Relaxed crystal structures

Zr5CuBi3 (P63/mcm), relaxed in PBEsol:
{"group": "P6_3/mcm", "cell": {"a": 8.689, "c": 5.851}, "sites": [["Zr", "4d", "1/3", "2/3", 0], ["Zr", "6g", 0.2595, 0, 0.25], ["Cu", "2b", 0, 0, 0], ["Bi", "6g", 0.6138, 0, 0.25]]}
